Relaxed structures: amorphous Zr64Cu36

A learned potential made each cell by melting and quenching, and DFT then relaxed it at 0 K.

A cell of the glass, with its volume free (36 Cu and 64 Zr atoms), relaxed in r2SCAN:
100
Lattice="12.3844 0 0 0 12.3844 0 0 0 12.3844" pbc="T T T"
Zr 0.988 11.227 0.002
Cu 6.096 9.802 0.213
Cu 0.857 1.821 0.566
Cu 10.702 10.877 0.631
Zr 8.526 8.57 0.812
Zr 2.446 3.875 0.918
Zr 6.004 12.313 0.944
Zr 9.846 5.991 1.096
Zr 0.81 6.946 1.126
Zr 3.041 9.446 1.296
Zr 3.1 0.515 1.46
Zr 6.559 5.678 1.459
Cu 8.849 12.327 1.451
Zr 5.292 2.756 1.713
Zr 8.41 2.999 1.705
Cu 0.111 9.858 2.109
Zr 3.521 6.566 2.213
Zr 11.613 3.25 2.38
Zr 5.823 8.367 2.447
Cu 7.381 10.478 2.409
Cu 10.903 7.974 2.483
Zr 12.197 0.258 2.565
Cu 4.918 10.947 3.044
Zr 9.915 10.4 3.144
Cu 9.939 1.261 3.23
Cu 3.972 4.252 3.358
Zr 1.183 5.076 3.518
Cu 8.13 5.068 3.484
Zr 7.312 0.662 3.578
Zr 2.056 2.067 3.779
Zr 8.386 7.662 3.848
Zr 2.239 11.094 3.76
Zr 1.002 8.154 3.897
Cu 6.278 3.455 4.099
Cu 3.783 8.769 4.116
Zr 10.726 5.639 4.326
Zr 4.617 1.013 4.398
Zr 5.625 6.208 4.704
Zr 8.809 3.018 5.046
Cu 10.875 8.354 4.994
Cu 2.87 6.616 5.078
Zr 6.787 10.228 5.17
Zr 12.005 2.182 5.351
Zr 12.166 10.854 5.382
Cu 4.277 10.83 5.544
Zr 9.507 12.246 5.511
Zr 3.614 3.82 5.855
Cu 7.817 5.311 5.925
Cu 9.158 9.565 6.013
Cu 0.943 4.645 6.093
Cu 4.672 8.288 6.367
Zr 2.27 0.17 6.509
Zr 6.83 0.77 6.624
Cu 6.206 3.415 6.61
Zr 2.179 9.322 6.551
Zr 12.372 6.999 6.763
Zr 9.377 6.991 7.09
Cu 4.404 1.716 7.225
Zr 10.754 4.32 7.236
Cu 9.569 1.854 7.322
Cu 5.665 5.803 7.355
Zr 2.942 6.16 7.636
Zr 11.759 0.307 7.855
Zr 1.618 2.748 7.919
Zr 6.818 8.222 7.858
Zr 11.063 9.393 8.088
Zr 5.032 10.962 8.124
Zr 8.312 10.985 8.248
Zr 7.846 4.394 8.538
Cu 0.716 5.093 8.901
Cu 6.034 1.903 9.039
Cu 3.536 0.599 9.101
Zr 4.323 3.897 9.066
Cu 0.98 7.895 9.071
Zr 3.871 8.365 9.195
Zr 1.432 10.583 9.214
Zr 8.626 1.353 9.643
Zr 11.441 2.765 9.63
Zr 10.922 6.418 9.731
Cu 5.433 6.148 9.788
Cu 9.195 8.907 9.921
Cu 6.468 9.518 10.179
Zr 11.04 11.5 10.29
Cu 6.293 12.243 10.313
Zr 1.224 0.959 10.454
Cu 2.046 3.534 10.535
Zr 7.821 6.829 10.72
Zr 2.172 6.208 10.854
Zr 9.406 4.068 11.164
Zr 3.971 10.947 11.154
Zr 6.622 3.772 11.31
Cu 2.016 8.816 11.313
Zr 4.273 1.725 11.382
Zr 8.401 10.99 11.484
Zr 11.548 8.67 11.714
Cu 4.371 4.852 11.933
Zr 12.182 4.566 12.011
Zr 4.815 7.547 11.978
Cu 7.666 1.44 12.092
Zr 10.616 1.321 12.271

A cell of the glass, with its volume free (36 Cu and 64 Zr atoms), relaxed in r2SCAN:
100
Lattice="12.3852 0 0 0 12.3852 0 0 0 12.3852" pbc="T T T"
Zr 2.141 0.757 0.154
Cu 3.069 9.926 0.222
Zr 6.116 5.189 0.309
Cu 4.578 11.886 0.273
Cu 11.374 4.585 0.443
Zr 3.655 6.976 0.401
Zr 3.305 3.851 0.508
Cu 8.928 4.674 0.501
Zr 10.604 2.012 0.671
Cu 8.01 9.664 0.986
Cu 0.662 10.251 1.076
Zr 7.236 12.354 1.092
Zr 12.255 6.957 1.294
Cu 6.351 7.675 1.32
Cu 9.889 11.391 1.354
Zr 9.294 7.393 1.756
Zr 0.761 3.445 2.115
Zr 4.538 1.454 2.23
Cu 2.691 11.484 2.186
Zr 7.205 2.879 2.336
Zr 12.28 0.085 2.437
Cu 2.307 5.794 2.379
Cu 7.586 5.628 2.483
Zr 5.182 10.295 2.52
Zr 2.066 8.72 2.793
Zr 10.117 4.316 2.959
Cu 4.398 7.5 3.015
Zr 4.717 4.849 3.164
Zr 9.581 1.151 3.287
Cu 2.094 1.415 3.297
Zr 11.54 9.415 3.371
Zr 8.742 10.313 3.602
Zr 6.833 7.999 3.897
Zr 0.127 6.28 3.95
Zr 6.741 0.152 4.086
Cu 2.397 3.85 4.242
Cu 4.016 12.225 4.287
Zr 9.636 7.172 4.7
Zr 1.672 11.153 4.696
Cu 2.789 6.557 4.778
Zr 12.005 2.461 4.872
Zr 7.424 5.017 4.974
Zr 5.299 2.47 5.192
Cu 5.19 6.422 5.338
Zr 4.119 9.188 5.267
Zr 11.162 11.933 5.364
Cu 10.591 4.787 5.559
Zr 8.847 2.587 5.705
Cu 6.784 10.239 5.782
Cu 8.61 12.026 5.87
Zr 2.417 1.691 6.036
Zr 0.933 8.448 5.96
Zr 0.755 5.139 6.413
Zr 9.964 9.487 6.53
Zr 3.617 4.454 6.684
Zr 4.562 11.884 6.836
Cu 6.857 1.059 6.884
Zr 7.218 7.648 6.863
Cu 11.089 6.995 6.981
Cu 0.146 1.258 7.305
Cu 11.201 3.35 7.526
Zr 3.945 7.162 7.566
Zr 6.37 4.474 7.666
Zr 0.881 11.134 7.665
Zr 9.232 5.141 7.811
Cu 2.95 9.692 7.807
Zr 9.967 0.946 8.024
Zr 7.763 11.187 8.295
Zr 4.55 2.202 8.378
Cu 2.222 0.79 8.7
Zr 1.269 3.407 8.724
Cu 1.863 6.09 8.662
Zr 5.583 9.524 8.697
Cu 11.763 5.503 8.905
Zr 9.101 8.116 9.126
Zr 7.424 1.951 9.236
Zr 0.073 8.14 9.208
Zr 10.813 10.665 9.226
Zr 4.001 11.797 9.944
Zr 6.117 7.102 9.962
Zr 12.315 0.934 10.117
Zr 4.156 4.951 10.135
Zr 3.231 8.308 10.153
Zr 10.398 3.281 10.271
Zr 7.669 4.689 10.424
Cu 2.823 2.41 10.589
Zr 1.205 10.656 10.687
Cu 6.521 11.962 10.745
Cu 8.154 10.017 10.837
Zr 9.27 0.21 10.99
Zr 1.155 5.585 11.219
Zr 10.398 6.357 11.159
Zr 5.409 2.033 11.648
Cu 0.595 2.982 11.76
Cu 8.041 7.614 11.772
Zr 5.678 9.543 11.887
Cu 8.071 2.494 12.029
Cu 1.22 8.277 11.95
Zr 10.683 9.329 12.095
Cu 11.686 11.852 12.176

A cell of the glass, with its volume free (36 Cu and 64 Zr atoms), relaxed in r2SCAN:
100
Lattice="12.4061 0 0 0 12.4061 0 0 0 12.4061" pbc="T T T"
Zr 2.327 2.163 0.01
Cu 7.579 4.924 0.028
Zr 4.854 4.167 0.199
Zr 6.246 12.14 0.522
Zr 10.515 4.756 0.613
Zr 4.569 9.45 0.601
Zr 1.368 9.94 0.557
Cu 10.208 2.049 0.739
Zr 3.247 6.703 0.783
Zr 6.574 7.078 1.043
Zr 7.608 2.63 1.241
Zr 12.122 0.253 1.435
Cu 2.454 12.244 1.355
Cu 0.132 3.068 1.482
Cu 0.509 5.573 1.605
Zr 10.976 9.743 1.898
Zr 4.571 1.783 2.197
Cu 10.83 6.909 2.196
Cu 8.792 8.124 2.226
Zr 8.973 12.297 2.168
Zr 2.573 4.103 2.297
Zr 6.781 10.047 2.751
Zr 0.974 7.899 2.855
Zr 8.635 5.136 2.997
Cu 1.079 10.81 3.13
Cu 6.477 0.316 3.224
Zr 5.531 4.752 3.15
Zr 4.567 7.949 3.237
Zr 3.866 11.101 3.218
Zr 10.458 2.445 3.316
Zr 1.748 1.452 3.624
Cu 2.619 6.185 3.857
Cu 9.184 10.042 3.983
Cu 11.598 12.206 4.038
Zr 11.609 5.179 4.13
Zr 7.425 7.537 4.505
Cu 10.137 7.575 4.451
Zr 7.38 2.539 4.569
Cu 4.09 2.922 4.571
Zr 11.863 9.48 4.996
Cu 7.208 11.448 5.175
Zr 2.59 9.093 5.281
Zr 9.426 0.323 5.414
Zr 1.922 4.132 5.494
Zr 4.86 0.444 5.567
Cu 7.09 5.054 5.591
Cu 9.617 3.525 5.732
Zr 1.629 11.747 5.71
Zr 4.582 6.224 5.814
Zr 5.423 9.486 5.767
Zr 12.014 1.966 6.05
Zr 1.003 6.794 6.075
Zr 9.013 9.554 6.607
Cu 11.423 11.515 6.555
Zr 9.279 6.156 6.751
Zr 2.443 1.775 6.912
Zr 5.261 3.225 6.936
Cu 11.649 4.807 6.922
Cu 11.268 7.662 7.539
Zr 7.409 1.085 7.579
Cu 7.806 3.873 7.577
Zr 0.924 9.362 7.71
Cu 6.138 11.056 7.76
Zr 6.9 7.849 7.898
Zr 3.825 8.048 8.019
Cu 9.918 0.164 8.208
Cu 5.932 5.419 8.249
Zr 3.232 10.974 8.216
Zr 3.116 5.099 8.256
Zr 10.071 2.863 8.525
Cu 10.95 10.264 8.556
Zr 0.144 0.253 8.734
Zr 0.787 3.454 8.711
Zr 4.626 0.922 8.803
Cu 1.045 6.676 8.876
Zr 8.373 10.787 9.366
Zr 9.445 8.09 9.594
Cu 2.202 1.368 9.843
Zr 11.241 5.61 9.844
Zr 8.205 5.442 9.899
Cu 12.056 8.482 9.878
Zr 6.55 3.046 10.074
Cu 3.741 3.316 10.084
Zr 5.481 9.705 10.144
Cu 1.042 10.494 10.159
Cu 6.445 12.328 10.292
Zr 4.974 6.417 10.587
Zr 2.503 8.292 10.601
Cu 7.215 7.935 10.932
Zr 11.854 2.593 11.126
Zr 8.939 0.701 11.188
Cu 9.193 3.344 11.192
Zr 3.41 11.669 11.328
Zr 1.627 5.03 11.352
Zr 11.041 10.714 11.352
Cu 0.828 0.082 11.477
Cu 4.981 1.609 11.655
Cu 9.226 7.077 12.319
Zr 12.078 7.552 12.273
Zr 8.295 9.945 12.388

A cell of the glass, with its volume free (36 Cu and 64 Zr atoms), relaxed in r2SCAN:
100
Lattice="12.3886 0 0 0 12.3886 0 0 0 12.3886" pbc="T T T"
Cu 10.124 4.361 0.044
Zr 5.023 10.327 0.429
Cu 2.263 10.855 0.42
Zr 12.349 3.104 0.748
Zr 3.45 2.913 0.995
Zr 8.977 6.624 1.036
Cu 10.511 8.795 0.983
Cu 0.031 10.971 1.467
Cu 10.818 0.848 1.66
Zr 7.755 9.423 1.672
Zr 5.478 4.942 1.832
Zr 7.977 0.215 1.888
Zr 0.495 8.218 1.965
Zr 2.451 5.672 2.233
Zr 4.428 0.268 2.283
Cu 6.154 2.395 2.297
Zr 1.382 0.754 2.402
Zr 8.853 3.383 2.362
Zr 11.561 5.492 2.416
Zr 4.923 7.929 2.522
Zr 2.69 10.058 2.877
Zr 10.394 10.81 3.004
Cu 1.472 3.401 3.092
Zr 7.436 6.142 3.439
Cu 9.907 7.942 3.351
Cu 9.542 0.9 3.912
Zr 11.427 2.731 3.928
Cu 0.457 10.629 4.025
Zr 5.495 10.657 4.08
Zr 3.853 2.677 4.212
Cu 2.432 7.473 4.166
Cu 6.595 3.818 4.4
Cu 8.166 11.204 4.37
Zr 6.682 1.084 4.65
Zr 4.509 5.585 4.656
Cu 12.002 0.361 4.876
Zr 10.03 5.368 4.873
Zr 7.684 8.705 4.889
Zr 12.233 8.024 4.964
Zr 2.823 12.345 5.111
Zr 0.751 5.036 5.178
Cu 10.193 9.784 5.426
Cu 1.339 2.317 5.483
Cu 2.273 9.537 5.504
Zr 8.796 2.856 5.727
Zr 4.712 8.354 5.742
Cu 9.687 7.541 6.244
Zr 9.767 12.212 6.449
Cu 4.983 0.555 6.524
Cu 3.082 4.213 6.462
Zr 7.393 5.788 6.486
Zr 0.48 11.043 6.723
Cu 11.141 3.662 6.887
Zr 2.189 6.966 6.912
Zr 6.639 10.869 6.991
Zr 5.763 3.265 7.324
Cu 4.851 6.002 7.308
Cu 7.431 1.193 7.399
Cu 11.422 8.946 7.369
Zr 3.717 10.536 7.651
Zr 12.35 1.5 7.775
Zr 3.016 1.838 7.805
Cu 6.567 8.11 7.775
Cu 1.073 4.095 7.896
Zr 11.487 6.246 7.911
Zr 8.988 9.526 8.069
Cu 9.852 1.714 8.55
Zr 8.851 4.097 8.541
Cu 8.888 6.934 8.569
Cu 3.58 4.621 8.831
Zr 1.281 8.918 8.856
Zr 5.298 0.291 9.276
Zr 4.093 7.635 9.33
Zr 11.212 11.328 9.322
Zr 1.72 11.911 9.444
Zr 6.532 5.713 9.52
Zr 8.3 12.144 9.455
Cu 7.17 2.386 9.743
Cu 11.016 8.322 9.708
Zr 1.509 6.1 9.816
Zr 6.207 9.82 9.897
Zr 11.45 3.802 10.108
Cu 4.714 2.821 10.241
Zr 1.89 2.915 10.471
Cu 3.443 10.112 10.527
Cu 9.291 5.807 10.647
Zr 8.678 8.448 11.027
Zr 4.125 5.169 11.475
Zr 9.457 1.777 11.571
Zr 0.311 9.654 11.56
Zr 0.019 0.548 11.695
Zr 3.313 0.51 11.731
Zr 11.708 6.643 11.831
Zr 7.463 4.128 11.898
Cu 7.317 11.362 11.858
Zr 6.171 1.343 12.143
Zr 6.052 7.4 12.12
Zr 9.907 11.09 12.231
Cu 1.457 5.106 12.301
Zr 2.839 7.947 12.288

A cell of the glass, with its volume free (36 Cu and 64 Zr atoms), relaxed in r2SCAN:
100
Lattice="12.3933 0 0 0 12.3933 0 0 0 12.3933" pbc="T T T"
Cu 3.174 2.552 0.019
Cu 5.633 10.223 0.002
Cu 11.394 2.117 0.052
Cu 12.18 11.852 0.087
Cu 12.223 9.4 0.518
Zr 5.828 2.377 0.643
Cu 9.027 6.004 0.634
Zr 7.424 12.106 0.724
Cu 9.993 10.601 0.787
Zr 2.763 10.766 0.752
Zr 1.715 4.825 0.885
Cu 7.858 9.308 0.924
Zr 8.809 2.772 1.065
Cu 4.079 6.202 1.204
Zr 6.551 5.248 1.356
Cu 11.43 6.232 1.48
Zr 1.172 1.33 1.579
Zr 4.902 8.561 1.846
Zr 1.641 8.078 2.017
Cu 4.117 3.927 2.089
Cu 3.755 1.461 2.22
Zr 10.211 0.519 2.27
Zr 11.663 3.625 2.4
Zr 10.406 8.403 2.614
Zr 5.06 11.546 2.624
Zr 0.045 10.876 2.769
Zr 7.522 7.541 2.99
Cu 2.776 5.793 3.188
Cu 7.045 3.654 3.307
Zr 9.451 5.263 3.273
Zr 7.236 0.998 3.483
Cu 2.836 10.015 3.481
Zr 8.072 10.493 3.54
Zr 1.862 3.362 3.836
Zr 0.153 6.354 3.896
Cu 9.44 2.638 4.133
Zr 12.237 1.25 4.282
Zr 5.182 5.951 4.271
Zr 2.663 0.18 4.458
Cu 0.599 8.909 4.515
Zr 4.807 2.582 4.605
Cu 2.914 7.777 4.555
Zr 5.289 9.192 4.755
Zr 9.767 0.145 5.348
Cu 5.544 11.977 5.279
Cu 10.053 6.716 5.363
Zr 10.333 9.461 5.515
Cu 0.103 11.212 5.478
Zr 11.596 4.178 5.586
Zr 7.725 4.494 5.753
Zr 2.352 5.624 6.048
Zr 7.672 7.63 6.023
Zr 2.412 9.831 6.263
Zr 7.19 1.459 6.62
Zr 2.299 2.639 6.635
Zr 7.641 10.655 6.66
Cu 9.52 2.671 6.797
Cu 1.581 0.066 6.892
Zr 12.261 7.466 6.852
Zr 4.682 7.408 7.012
Zr 11.863 1.577 7.234
Zr 5.011 4.103 7.233
Cu 4.801 10.299 7.291
Zr 4.541 0.913 7.51
Zr 9.952 5.486 7.836
Zr 12.04 10.495 8.065
Cu 7.659 3.403 8.388
Zr 9.406 8.542 8.501
Cu 6.615 8.756 8.496
Zr 9.472 12.336 8.451
Zr 0.436 4.511 8.587
Cu 3.211 5.277 8.72
Zr 7.034 6.03 8.7
Cu 6.249 11.578 8.725
Zr 2.271 7.924 8.752
Zr 2.66 11.737 8.984
Zr 2.771 2.573 9.631
Zr 10.067 2.848 9.564
Cu 5.473 2.939 9.643
Cu 4.754 7.074 9.679
Zr 11.948 7.337 9.748
Zr 12.346 0.696 9.88
Zr 4.6 9.72 10.055
Zr 7.251 1.147 10.177
Cu 9.211 6.314 10.341
Zr 7.835 10.357 10.541
Cu 10.742 10.424 10.466
Cu 1.694 5.481 10.7
Zr 1.127 10.02 10.735
Zr 7.682 4.263 11.149
Zr 4.589 0.296 11.206
Zr 4.622 4.906 11.238
Cu 0.874 3.07 11.379
Zr 9.769 0.388 11.455
Cu 1.961 0.534 11.52
Zr 6.693 7.512 11.591
Zr 11.155 4.764 11.653
Zr 2.982 7.797 11.755
Zr 10.007 8.228 11.886
Cu 0.397 7.115 12.162

A cell of the glass, with its volume free (36 Cu and 64 Zr atoms), relaxed in r2SCAN:
100
Lattice="12.3916 0 0 0 12.3916 0 0 0 12.3916" pbc="T T T"
Cu 0.554 7.681 0.045
Zr 1.653 0.144 0.099
Zr 4.047 2.243 0.051
Zr 2.965 9.244 0.369
Zr 2.419 5.858 0.615
Zr 8.889 9.129 0.581
Zr 6.014 9.608 0.64
Zr 11.889 10.296 0.591
Zr 5.771 4.721 0.718
Cu 4.278 11.731 0.658
Cu 11.417 0.916 0.805
Cu 12.067 5.352 1.015
Cu 7.023 6.991 1.115
Zr 1.344 2.901 1.419
Zr 9.146 5.302 1.487
Zr 8.8 2.277 1.851
Zr 6.61 0.108 2.047
Zr 11.024 7.749 2.275
Cu 1.9 10.987 2.305
Cu 5.918 2.649 2.375
Zr 9.706 11.468 2.421
Zr 4.666 7.272 2.467
Zr 3.494 1.03 2.721
Zr 1.573 8.308 2.701
Zr 11.353 3.465 3.032
Zr 3.77 4.498 3.115
Zr 0.259 0.485 3.271
Zr 4.287 10.159 3.335
Cu 11.923 10.175 3.349
Zr 7.88 7.786 3.422
Cu 7.043 10.218 3.353
Zr 7.297 4.703 3.677
Zr 0.87 5.667 3.677
Cu 10.035 1.29 3.996
Cu 10.19 5.848 4.001
Cu 7.514 1.783 4.293
Cu 9.69 9.545 4.403
Cu 8.328 11.9 4.537
Zr 1.639 2.807 4.702
Cu 9.375 3.532 4.865
Zr 5.059 2.66 4.954
Cu 5.822 8.703 5.043
Cu 2.921 0.223 5.083
Zr 2.875 7.603 5.109
Cu 10.953 11.707 5.088
Zr 11.842 8.033 5.211
Zr 1.559 10.457 5.156
Zr 5.572 12.065 5.247
Zr 5.604 6.081 5.492
Cu 11.481 2.238 5.757
Cu 2.866 4.921 5.834
Zr 8.79 6.866 6.071
Zr 11.574 4.931 6.24
Cu 7.216 3.341 6.318
Zr 7.813 10.044 6.307
Zr 9.075 1.041 6.556
Cu 3.332 1.898 6.755
Zr 0.701 0.484 6.949
Zr 4.084 9.562 7.029
Cu 9.443 3.679 7.245
Zr 10.845 10.372 7.328
Cu 3.307 11.997 7.539
Zr 1.325 6.711 7.626
Cu 3.899 6.695 7.591
Cu 11.197 7.364 7.667
Zr 4.673 4.123 7.761
Zr 6.092 1.047 7.875
Zr 1.437 3.544 7.943
Zr 6.299 8.002 8.009
Zr 1.339 9.877 8.088
Zr 7.433 5.241 8.161
Cu 5.91 10.782 8.613
Zr 11.124 2.243 8.719
Zr 9.051 8.227 8.874
Zr 8.476 11.629 8.945
Zr 10.127 5.242 9.348
Cu 1.528 0.052 9.413
Zr 3.635 1.744 9.434
Zr 8.36 2.211 9.642
Cu 5.116 6.198 9.681
Zr 12.057 8.51 9.952
Zr 2.803 7.804 10.057
Zr 3.683 11.04 10.186
Zr 11.457 11.948 10.195
Cu 5.211 8.885 10.345
Zr 5.887 3.54 10.399
Zr 3.099 4.534 10.433
Zr 0.384 5.454 10.477
Zr 0.934 2.407 10.733
Cu 7.372 9.891 10.658
Cu 9.89 9.953 10.696
Zr 7.286 6.964 10.923
Cu 1.263 10.335 10.898
Zr 6.134 0.17 11.08
Cu 8.276 4.483 11.426
Zr 10.302 6.865 11.734
Zr 10.679 3.187 11.927
Cu 4.726 7.09 12.007
Zr 8.95 12.322 12.039
Cu 7.113 2.287 12.37
